Relaxed structures from a DFT study of an O vacancy near the interface of amorphous Al2O3 on amorphous In3GaZn2O8

They can include metastable forms and reference structures, such as a clean host or a free molecule. Learned potentials proposed many of the starting structures, and made any amorphous part.

A periodic cell (Al52Ga10In30O157Zn20, charge +1, net moment 1 μB), relaxed in HSE06:
269
Lattice="11 0 0 0 11 0 0 0 26.1985" pbc="T T T"
O 7.515 9.459 0.25
O 0.315 10.059 0.203
In 8.252 3.501 0.382
In 2.567 3.751 0.642
O 5.537 7.163 0.612
Zn 6.889 0.207 0.819
Zn 3.575 0.356 0.753
O 9.23 5.16 1.016
Ga 5.733 5.279 1.041
In 3.467 7.454 1.069
O 1.31 7.705 1.143
In 9.356 9.086 1.083
O 5.982 3.181 1.16
O 3.861 5.212 1.409
In 0.082 6.012 1.39
Zn 0.043 2.442 1.605
O 9.175 2.26 1.74
O 3.247 9.681 1.711
O 3.291 2.039 1.926
Zn 1.315 9.706 1.937
O 1.039 3.992 2.27
O 9.398 7.495 2.422
O 5.821 0.117 2.462
O 0.852 0.803 2.559
O 8.813 10.505 2.581
Zn 8.453 5.71 2.705
In 5.333 2.131 2.801
O 6.511 5.644 2.764
O 3.926 7.272 3.122
Ga 10.303 0.118 3.447
Zn 4.12 5.187 3.403
Ga 2.333 1.53 3.473
In 4.285 9.488 3.503
Zn 8.837 2.705 3.564
O 0.515 6.504 3.6
O 0.195 9.449 3.611
O 7.128 1.933 4.003
O 9.413 4.491 4.027
Ga 10.157 7.744 4.119
O 4.705 3.524 4.223
Zn 2.272 7.112 4.164
O 6.118 8.916 4.193
In 7.242 10.678 4.188
O 3.513 0.352 4.303
In 0.629 4.444 4.305
O 10.015 1.459 4.623
In 6.422 6.898 4.566
O 2.652 5.308 4.824
O 1.758 2.588 4.872
O 8.52 7.141 5.043
O 2.879 8.718 5.103
Zn 1.127 9.521 5.339
In 6.299 2.878 5.657
O 6.834 4.995 5.698
O 8.768 10.148 5.659
O 10.823 8.121 5.907
O 6.277 0.396 6.038
Zn 4.294 0.454 6.084
In 3.159 3.866 6.134
In 8.941 5 6.052
O 0.077 4.845 6.288
O 5.253 7.035 6.349
In 9.159 1.036 6.494
Zn 1.19 1.608 6.521
O 4.503 2.346 6.619
O 8.13 2.934 6.755
O 1.324 10.657 6.841
In 3.77 8.255 6.923
In 8.839 8.395 6.882
Zn 0.358 6.58 7.029
Zn 5.896 5.507 7.338
O 10.653 1.841 7.597
O 2.119 2.909 7.713
O 9.357 6.431 7.658
O 4.286 10.136 7.718
O 1.825 7.789 7.872
In 6.432 10.697 8.041
O 4.221 4.732 8.068
O 7.278 8.736 8.244
Ga 0.977 9.53 8.207
O 8.333 0.555 8.396
In 4.005 2.607 8.688
O 10.252 9.196 8.84
O 5.926 1.692 8.944
In 7.779 2.752 8.856
O 6.865 4.795 8.936
In 0.394 3.051 9.079
Zn 8.664 5.588 9.257
O 9.468 3.832 9.672
Zn 2.176 7.549 9.815
O 1.841 9.683 9.859
In 3.904 10.264 9.923
O 3.17 1.175 9.956
In 4.934 5.208 10.043
In 9.321 0.108 10.132
O 5.96 10.179 10.19
In 6.895 8.322 10.293
O 10.842 1.414 10.441
O 1.817 3.83 10.381
Ga 10.226 8.106 10.385
O 8.655 7.135 10.513
Zn 1.475 0.512 10.725
O 4.631 3.287 10.713
O 0.564 6.94 10.702
O 7.984 1.673 10.873
O 3.34 6.482 10.867
Zn 5.989 1.737 10.959
O 6.071 6.552 11.134
O 9.821 9.547 11.539
Ga 2.98 2.865 11.552
In 9.314 2.904 11.847
In 1.431 5.362 11.86
O 3.742 9.568 12.026
Zn 8.035 6.286 12.223
O 2.127 1.409 12.335
In 4.548 7.521 12.278
O 10.865 4.027 12.432
O 7.983 4.451 12.61
O 6.341 8.659 12.577
O 5.345 1.274 12.701
O 2.979 4.258 12.78
Zn 5.509 10.396 12.827
O 10.061 1.424 13.346
Ga 9.93 8.995 13.328
O 8.706 7.594 13.516
Ga 0.88 1.464 13.65
O 0.628 8.391 13.743
In 2.475 9.435 13.672
O 0.885 5.697 13.999
O 3.483 7.534 13.982
Ga 5.899 2.069 14.235
Al 10.969 4.234 14.162
O 5.699 3.906 14.252
Al 7.556 4.189 14.307
Zn 3.87 4.513 14.379
O 7.706 2.398 14.509
In 7.136 8.516 14.582
O 1.375 10.957 14.569
O 6.312 10.423 14.686
O 0.976 2.922 14.754
O 9.415 9.942 14.839
O 9.451 4.502 15.028
Al 0.733 7.098 14.964
In 9.158 1.09 15.24
O 7.295 5.698 15.349
O 3.067 9.366 15.718
O 5.244 1.569 15.937
O 4.064 5.776 15.918
O 10.2 7.26 15.873
Al 3.659 7.628 15.858
O 5.638 7.679 15.924
Al 8.975 5.965 15.966
O 1.936 6.88 16.194
Al 6.142 0.059 16.302
O 3.024 3.541 16.289
Al 9.762 8.969 16.326
Al 1.842 10.525 16.281
Al 5.786 5.849 16.392
Al 1.24 2.66 16.527
O 8.074 8.479 16.617
O 10.401 2.079 16.686
Al 2.384 5.2 16.707
O 7.823 0.402 16.791
O 2.066 1.151 16.877
O 0.292 9.726 16.931
Al 4.545 2.873 16.967
O 0.652 4.334 17.044
O 5.749 4.179 17.219
Al 9.784 3.584 17.411
O 5.493 9.842 17.395
O 8.89 5.159 17.537
Al 6.536 8.277 17.49
O 8.049 2.887 17.837
O 3.853 7.755 17.861
O 6.621 6.417 17.957
Al 7.268 4.455 18.12
O 2.589 10.264 18.201
Al 7.908 1.232 18.349
Al 4.083 9.408 18.347
O 4.202 2.045 18.459
O 2.54 5.32 18.456
Al 2.54 1.143 18.712
Al 0.829 9.632 18.672
O 1.423 2.588 18.79
Al 2.703 6.977 18.955
Al 1.097 4.39 19.087
O 6.458 0.622 19.166
O 10.2 3.508 19.195
O 1.321 8.015 19.161
O 6.801 8.556 19.246
O 10.144 9.109 19.263
O 9.327 0.893 19.355
Al 10.884 1.863 19.535
O 0.027 5.771 19.454
O 0.788 0.221 19.553
Al 7.196 6.825 19.692
O 7.483 4.768 19.87
Al 10.65 7.457 19.908
Al 5.063 1.568 19.97
Al 9.421 5.062 19.959
O 8.909 6.831 20.025
O 4.51 9.388 20.137
Al 6.357 10.016 20.288
Al 9.463 10.366 20.256
O 3.34 0.901 20.396
O 3.418 6.8 20.551
O 1.824 4.329 20.899
O 5.915 6.421 20.876
O 5.887 2.869 20.967
O 7.953 10.231 21.06
O 0.433 1.915 21.269
Al 6.11 4.668 21.326
Al 4.805 7.795 21.294
O 5.551 0.399 21.387
Al 0.932 0.202 21.461
Al 3.773 10.508 21.479
O 9.806 4.657 21.639
Al 2.921 5.518 21.645
O 0.128 7.449 21.621
O 2.059 9.843 21.552
O 10.391 10.416 21.73
O 6.137 8.827 21.96
Al 1.352 3.115 22.084
O 4.336 4.596 22.222
Al 6.475 1.717 22.295
Al 1.672 8.169 22.389
Al 0.082 5.774 22.523
O 3.596 8.283 22.579
Al 7.53 9.596 22.647
O 8.136 2.299 22.691
O 7.152 4.861 22.837
O 1.858 6.319 22.8
O 2.733 2.425 23.008
Al 8.787 4.093 22.975
O 0.611 4.058 23.326
O 3.953 10.931 23.29
O 0.981 0.423 23.429
Al 10.415 10.002 23.423
Al 4.115 3.406 23.518
O 8.941 8.908 23.466
O 7.011 0.095 23.573
O 5.556 2.388 23.692
O 9.801 5.904 23.774
Al 2.613 0.866 23.87
O 0.702 8.809 23.861
O 4.971 6.448 24.103
Al 8.48 1.471 24.247
Al 6.512 5.759 24.242
Al 4.098 7.911 24.206
Al 5.383 10.81 24.338
Al 9.208 7.389 24.413
O 9.794 0.317 24.555
O 9.308 3.369 24.599
O 7.515 7.114 24.838
O 5.338 9.105 24.808
Al 0.041 3.836 24.952
Al 0.489 0.598 25.346
O 3.985 3.382 25.303
O 2.77 8.044 25.341
O 2.307 0.624 25.545
Al 5.662 2.58 25.598
O 6.563 4.606 25.59
Al 0.968 8.409 25.62
O 7.431 1.781 25.657
O 5.163 0.755 25.832
O 10.211 7.773 25.809
Al 6.497 8.205 25.805
O 0.404 2.316 25.852
O 0.997 4.919 25.969

A periodic cell (Al52Ga10In30O157Zn20), relaxed in HSE06:
269
Lattice="11 0 0 0 11 0 0 0 26.1985" pbc="T T T"
O 7.543 9.469 0.242
O 0.339 10.06 0.204
In 8.248 3.525 0.395
O 5.532 7.181 0.608
In 2.584 3.742 0.656
Zn 6.938 0.232 0.8
Zn 3.613 0.331 0.777
O 9.255 5.168 1.014
Ga 5.741 5.296 1.039
O 5.995 3.196 1.133
In 3.467 7.463 1.098
O 1.315 7.707 1.137
In 9.387 9.092 1.076
O 3.871 5.217 1.412
In 0.113 6.001 1.421
Zn 0.058 2.412 1.615
O 9.186 2.257 1.707
O 3.275 9.663 1.752
O 3.304 2.029 1.923
Zn 1.337 9.709 1.952
O 1.054 3.971 2.273
O 5.862 0.142 2.418
O 9.466 7.488 2.395
O 0.867 0.79 2.569
O 8.865 10.498 2.574
O 6.539 5.657 2.736
Zn 8.477 5.723 2.714
In 5.364 2.136 2.773
O 3.908 7.251 3.156
Zn 4.111 5.161 3.415
Ga 10.334 0.081 3.501
Ga 2.35 1.525 3.479
Zn 8.875 2.7 3.54
O 0.567 6.49 3.612
O 0.257 9.434 3.636
In 4.245 9.419 3.601
O 7.161 1.956 3.957
O 9.443 4.486 4.011
Ga 10.201 7.728 4.104
In 7.249 10.695 4.141
O 4.724 3.501 4.189
O 6.138 8.922 4.162
O 3.503 0.316 4.298
In 0.645 4.421 4.317
Zn 2.31 7.085 4.307
O 10.043 1.47 4.616
In 6.415 6.89 4.554
O 2.657 5.252 4.833
O 1.772 2.568 4.887
O 8.526 7.126 4.978
O 2.936 8.667 5.259
Zn 1.18 9.467 5.397
In 6.307 2.862 5.63
O 8.801 10.164 5.589
O 6.847 4.975 5.669
O 10.807 8.097 5.889
O 6.332 0.467 5.988
In 8.942 4.969 6.041
Zn 4.315 0.472 6.051
In 3.142 3.867 6.205
O 0.078 4.842 6.29
O 5.203 6.964 6.275
In 9.157 1.037 6.48
Zn 1.167 1.591 6.53
O 4.51 2.355 6.607
O 8.124 2.935 6.746
In 8.83 8.389 6.796
O 1.174 10.652 6.871
Zn 0.323 6.564 7.067
In 3.855 8.209 7.165
Zn 5.886 5.488 7.308
O 10.609 1.963 7.542
O 9.31 6.422 7.629
O 4.328 10.254 7.634
O 2.123 2.842 7.75
O 1.681 7.758 7.906
O 7.199 8.736 8.039
In 6.438 10.747 8.004
O 4.201 4.687 8.05
Ga 0.896 9.498 8.236
O 8.351 0.556 8.389
In 4.01 2.523 8.693
In 7.794 2.762 8.847
O 5.958 1.704 8.938
O 6.844 4.801 8.918
O 10.157 9.208 8.866
In 0.384 3.029 9.1
Zn 8.646 5.589 9.247
O 9.457 3.844 9.7
Zn 2.158 7.542 9.824
In 3.917 10.103 9.845
O 1.779 9.668 9.869
O 3.264 1.059 9.967
In 4.855 5.2 10.011
In 6.742 8.201 10.006
In 9.311 0.096 10.151
O 6.022 10.145 10.178
O 10.873 1.369 10.401
O 1.808 3.81 10.394
Ga 10.169 8.103 10.398
O 8.567 7.169 10.465
Zn 1.528 0.488 10.699
O 4.61 3.27 10.706
O 0.51 6.936 10.711
Zn 5.972 1.683 10.939
O 7.987 1.678 10.877
O 3.252 6.418 10.933
O 6.011 6.538 11.098
Ga 2.979 2.866 11.569
O 9.817 9.545 11.566
In 9.268 2.948 11.857
In 1.419 5.364 11.86
O 3.725 9.551 12.022
Zn 7.914 6.37 12.198
O 2.126 1.405 12.325
In 4.497 7.506 12.276
O 10.857 4.02 12.441
O 7.971 4.516 12.627
O 5.366 1.24 12.698
O 6.261 8.573 12.684
O 2.951 4.232 12.813
Zn 5.52 10.353 12.794
O 10.052 1.437 13.338
Ga 9.92 8.986 13.338
O 8.698 7.59 13.538
Ga 0.871 1.472 13.627
In 2.469 9.444 13.669
O 0.623 8.401 13.769
O 0.877 5.698 14.013
O 3.442 7.528 14.001
Ga 5.911 2.044 14.227
Al 10.963 4.235 14.167
O 5.691 3.887 14.26
Al 7.537 4.203 14.308
Zn 3.87 4.507 14.384
O 7.714 2.411 14.498
In 7.118 8.52 14.597
O 1.375 10.974 14.569
O 6.343 10.457 14.69
O 0.97 2.919 14.753
O 9.425 9.951 14.85
Al 0.739 7.101 14.973
O 9.457 4.498 15.059
In 9.162 1.094 15.231
O 7.287 5.694 15.372
O 3.063 9.376 15.73
O 5.256 1.576 15.946
O 4.06 5.777 15.925
O 10.204 7.266 15.888
Al 3.647 7.633 15.859
O 5.628 7.683 15.95
Al 8.973 5.976 15.969
O 1.931 6.882 16.217
Al 6.158 0.069 16.308
O 3.025 3.54 16.298
Al 9.764 8.975 16.328
Al 1.835 10.536 16.275
Al 5.778 5.859 16.409
Al 1.24 2.662 16.518
O 8.075 8.484 16.628
O 10.403 2.083 16.691
Al 2.388 5.202 16.713
O 7.838 0.413 16.801
O 2.063 1.156 16.889
O 0.294 9.736 16.941
Al 4.551 2.877 16.968
O 0.659 4.334 17.052
O 5.746 4.189 17.237
Al 9.789 3.599 17.397
O 5.499 9.853 17.402
Al 6.537 8.284 17.498
O 8.898 5.178 17.55
O 8.054 2.903 17.836
O 3.852 7.763 17.871
O 6.624 6.422 17.972
Al 7.274 4.471 18.124
O 2.593 10.276 18.219
Al 4.085 9.417 18.347
Al 7.919 1.249 18.351
O 4.208 2.05 18.465
O 2.547 5.324 18.464
Al 2.546 1.154 18.719
Al 0.836 9.644 18.678
O 1.433 2.597 18.81
Al 2.703 6.984 18.958
Al 1.099 4.396 19.087
O 6.468 0.637 19.167
O 10.208 3.52 19.189
O 1.324 8.026 19.168
O 6.806 8.564 19.252
O 10.151 9.122 19.275
O 9.333 0.912 19.366
Al 10.891 1.877 19.541
O 0.035 5.784 19.452
O 0.787 0.232 19.564
Al 7.202 6.835 19.699
O 7.491 4.777 19.876
Al 10.656 7.468 19.912
Al 5.073 1.579 19.975
Al 9.429 5.072 19.951
O 8.915 6.841 20.031
O 4.516 9.399 20.139
Al 6.365 10.028 20.288
Al 9.476 10.384 20.263
O 3.345 0.917 20.405
O 3.42 6.813 20.556
O 1.824 4.345 20.91
O 5.919 6.428 20.88
O 5.903 2.874 20.973
O 7.962 10.243 21.059
O 0.438 1.929 21.279
Al 6.123 4.674 21.329
Al 4.812 7.806 21.298
O 5.56 0.407 21.384
Al 0.944 0.216 21.47
Al 3.781 10.52 21.479
O 9.824 4.665 21.629
O 0.136 7.46 21.625
O 2.067 9.853 21.551
Al 2.928 5.53 21.651
O 10.4 10.434 21.74
O 6.147 8.834 21.959
Al 1.357 3.128 22.094
O 4.343 4.604 22.217
Al 6.497 1.717 22.306
Al 1.682 8.182 22.392
Al 0.09 5.783 22.52
O 3.604 8.293 22.585
Al 7.536 9.612 22.646
O 8.155 2.322 22.695
O 7.164 4.88 22.836
O 1.863 6.331 22.806
O 2.741 2.441 23.018
Al 8.81 4.136 22.985
O 0.615 4.072 23.337
O 3.964 10.943 23.286
O 1.003 0.436 23.435
Al 10.423 10.012 23.431
Al 4.126 3.421 23.52
O 8.948 8.921 23.461
O 7.009 0.108 23.557
O 5.567 2.406 23.688
O 9.778 5.909 23.751
Al 2.634 0.879 23.883
O 0.718 8.824 23.859
O 4.972 6.453 24.088
Al 6.518 5.78 24.239
Al 4.106 7.918 24.215
Al 8.537 1.53 24.257
Al 5.393 10.815 24.334
Al 9.207 7.401 24.407
O 9.815 0.333 24.561
O 9.332 3.374 24.604
O 7.515 7.136 24.834
O 5.349 9.114 24.808
Al 0.067 3.831 24.97
O 3.996 3.39 25.302
O 2.783 8.052 25.349
Al 0.52 0.594 25.355
O 2.339 0.61 25.556
O 7.447 1.799 25.642
Al 5.67 2.579 25.589
O 6.582 4.639 25.587
Al 0.982 8.409 25.621
O 5.175 0.764 25.821
O 10.223 7.787 25.783
Al 6.505 8.224 25.816
O 0.438 2.311 25.854
O 1.018 4.921 25.978

A periodic cell (Al52Ga10In30O157Zn20), relaxed in HSE06:
269
Lattice="11 0 0 0 11 0 0 0 26.1985" pbc="T T T"
O 7.533 9.477 0.22
O 0.312 10.076 0.182
In 8.241 3.519 0.378
In 2.571 3.78 0.623
O 5.543 7.187 0.579
Zn 3.573 0.388 0.733
Zn 6.925 0.222 0.829
O 9.232 5.175 0.992
Ga 5.739 5.306 1.022
In 3.474 7.479 1.049
O 5.988 3.19 1.137
O 1.319 7.729 1.119
In 9.367 9.107 1.068
O 3.866 5.24 1.378
In 0.077 6.043 1.361
Zn 0.039 2.464 1.592
O 9.171 2.282 1.733
O 3.238 9.711 1.679
O 3.279 2.069 1.89
Zn 1.31 9.739 1.926
O 1.04 4.016 2.238
O 5.817 0.129 2.439
O 9.404 7.51 2.388
O 8.794 10.537 2.548
O 0.841 0.832 2.555
O 6.52 5.682 2.731
Zn 8.459 5.725 2.692
In 5.328 2.139 2.782
O 3.939 7.301 3.091
Ga 10.276 0.147 3.439
Zn 4.141 5.221 3.386
Ga 2.329 1.58 3.453
In 4.295 9.547 3.458
Zn 8.832 2.721 3.565
O 0.517 6.529 3.554
O 0.167 9.474 3.57
O 7.12 1.949 3.99
O 9.412 4.511 4.008
Zn 2.272 7.147 4.118
Ga 10.149 7.759 4.101
O 4.729 3.556 4.16
O 6.11 8.952 4.173
In 7.237 10.708 4.216
O 3.544 0.424 4.257
In 0.637 4.476 4.271
In 6.446 6.943 4.547
O 9.984 1.473 4.626
O 1.755 2.634 4.848
O 2.668 5.351 4.788
O 8.53 7.18 5.012
O 2.854 8.789 5.005
Zn 1.094 9.567 5.3
In 6.278 2.938 5.626
O 8.782 10.165 5.643
O 6.825 5.056 5.658
O 10.846 8.134 5.868
O 6.251 0.432 6.034
In 8.947 4.993 6.046
Zn 4.271 0.547 6.071
In 3.104 3.975 6.19
O 0.113 4.886 6.238
O 5.223 7.085 6.297
In 9.109 1.051 6.518
Zn 1.193 1.658 6.499
O 4.479 2.444 6.585
O 8.105 2.998 6.729
In 3.802 8.38 6.804
O 1.305 10.689 6.801
In 8.872 8.421 6.924
Zn 0.347 6.615 7.005
Zn 5.894 5.568 7.297
O 10.639 1.888 7.53
O 9.349 6.403 7.607
O 4.185 10.229 7.65
O 2.093 2.955 7.717
O 1.959 7.809 7.805
O 4.226 4.827 8.043
In 6.352 10.716 8.06
O 7.259 8.77 8.182
Ga 1.022 9.527 8.156
O 8.235 0.67 8.39
In 3.991 2.724 8.679
O 10.388 8.913 8.71
In 7.736 2.779 8.858
O 6.897 4.868 8.893
O 5.842 1.747 8.963
In 0.307 2.902 9.143
Zn 8.725 5.644 9.278
O 9.435 3.847 9.693
Zn 2.246 7.411 9.696
O 1.811 9.716 9.826
O 3.065 1.388 10.001
In 5.122 5.314 10.046
In 3.736 10.476 10.009
O 5.705 10.092 10.071
In 8.814 0.03 10.359
O 1.64 3.817 10.404
Ga 10.43 8.141 10.428
In 7.236 8.639 10.392
O 10.503 1.324 10.469
O 8.877 7.147 10.553
O 4.556 3.449 10.704
O 3.623 6.651 10.691
O 0.731 6.872 10.732
O 7.772 1.885 10.933
Zn 0.893 0.112 11.019
Zn 5.841 1.97 11.011
O 6.29 6.708 11.129
Ga 2.821 2.739 11.432
O 10.587 9.531 11.691
In 9.297 2.889 11.848
In 1.315 5.267 11.933
O 3.72 9.629 12.062
O 1.889 1.287 12.243
Zn 8.069 6.332 12.193
In 4.681 7.642 12.199
O 10.777 4.012 12.589
O 6.385 8.811 12.627
O 5.217 1.333 12.729
O 2.862 4.117 12.747
O 8.029 4.513 12.707
Zn 5.47 10.476 12.847
O 10.02 1.405 13.417
Ga 10.092 8.96 13.377
O 8.758 7.659 13.49
Ga 0.85 1.388 13.711
In 2.488 9.339 13.683
O 3.599 7.482 13.927
O 0.707 8.281 13.936
O 5.643 3.894 14.244
O 0.933 5.589 14.154
Ga 5.859 2.042 14.27
Al 10.985 4.144 14.316
Al 7.447 4.17 14.309
Zn 3.829 4.539 14.272
O 7.664 2.404 14.548
In 7.225 8.629 14.576
O 1.391 10.876 14.584
O 6.338 10.516 14.707
O 1.006 2.82 14.825
O 9.448 9.909 14.863
Al 0.749 6.997 15.106
In 9.144 1.087 15.285
O 9.562 4.374 15.352
O 7.342 5.617 15.412
O 3.13 9.32 15.719
Al 3.728 7.593 15.817
O 4.096 5.735 15.877
O 5.692 7.658 15.902
O 5.244 1.572 15.987
O 10.202 7.203 15.967
Al 8.979 5.923 16.088
Al 6.15 0.075 16.344
O 3.037 3.505 16.328
O 2.011 6.864 16.268
Al 9.794 8.941 16.35
Al 1.885 10.466 16.278
Al 5.803 5.831 16.399
Al 1.289 2.61 16.608
O 8.095 8.482 16.63
Al 2.441 5.163 16.716
O 7.838 0.387 16.821
O 10.435 2.016 16.764
O 2.119 1.086 16.883
O 0.335 9.677 16.937
Al 4.547 2.868 17.004
O 0.7 4.325 17.056
Al 9.801 3.603 17.308
O 5.742 4.176 17.258
O 5.513 9.826 17.397
Al 6.55 8.26 17.482
O 8.904 5.18 17.687
O 8.055 2.887 17.804
O 3.925 7.712 17.873
O 6.634 6.41 17.962
Al 7.265 4.433 18.15
O 2.621 10.212 18.217
Al 4.115 9.367 18.348
Al 7.924 1.244 18.359
O 4.209 2.023 18.488
O 2.586 5.287 18.469
Al 2.558 1.096 18.717
O 1.455 2.565 18.739
Al 0.862 9.605 18.671
Al 2.732 6.954 18.937
O 10.231 3.5 19.143
Al 1.103 4.376 19.053
O 6.47 0.624 19.168
O 1.346 7.99 19.161
O 6.818 8.551 19.242
O 10.166 9.099 19.256
O 9.335 0.885 19.359
O 0.056 5.769 19.441
O 0.812 0.214 19.515
Al 10.892 1.855 19.467
Al 7.207 6.823 19.692
O 7.469 4.745 19.892
Al 9.434 5.052 19.881
Al 10.663 7.444 19.897
Al 5.066 1.55 19.987
O 8.921 6.822 20.011
O 4.53 9.372 20.139
Al 9.47 10.354 20.243
Al 6.37 10.007 20.284
O 3.336 0.875 20.414
O 3.432 6.796 20.548
O 1.833 4.316 20.879
O 5.927 6.417 20.874
O 5.886 2.852 20.976
O 7.964 10.225 21.055
O 0.448 1.913 21.216
Al 6.122 4.659 21.316
Al 4.82 7.784 21.291
Al 0.949 0.206 21.419
O 5.56 0.38 21.387
O 2.053 9.829 21.53
Al 3.775 10.471 21.485
O 9.807 4.662 21.591
Al 2.926 5.506 21.624
O 0.124 7.453 21.612
O 10.408 10.422 21.706
O 6.155 8.814 21.962
Al 1.347 3.108 22.058
O 4.343 4.593 22.21
Al 6.489 1.701 22.296
Al 1.672 8.165 22.37
Al 0.079 5.769 22.483
O 3.604 8.306 22.562
Al 7.538 9.601 22.645
O 8.146 2.305 22.673
O 7.158 4.862 22.828
O 1.86 6.315 22.773
Al 8.799 4.108 22.941
O 2.733 2.432 22.993
O 0.597 4.05 23.298
O 3.952 10.932 23.286
O 0.983 0.431 23.401
Al 10.435 10.023 23.401
Al 4.121 3.403 23.501
O 8.96 8.924 23.455
O 7.013 0.105 23.556
O 5.559 2.381 23.685
O 9.801 5.905 23.742
Al 2.612 0.872 23.849
O 0.712 8.819 23.843
O 4.984 6.47 24.063
Al 8.509 1.514 24.241
Al 6.521 5.775 24.222
Al 4.112 7.932 24.188
Al 5.389 10.829 24.329
Al 9.224 7.397 24.389
O 9.804 0.338 24.535
O 9.305 3.378 24.578
O 7.527 7.131 24.812
O 5.35 9.123 24.791
Al 0.038 3.85 24.932
Al 0.489 0.617 25.333
O 3.989 3.393 25.284
O 2.78 8.059 25.317
O 2.302 0.64 25.523
O 7.441 1.792 25.644
Al 5.662 2.582 25.588
O 6.567 4.634 25.578
Al 0.978 8.424 25.602
O 5.168 0.768 25.824
O 0.397 2.332 25.836
O 10.224 7.777 25.788
Al 6.513 8.224 25.782
O 0.996 4.939 25.938
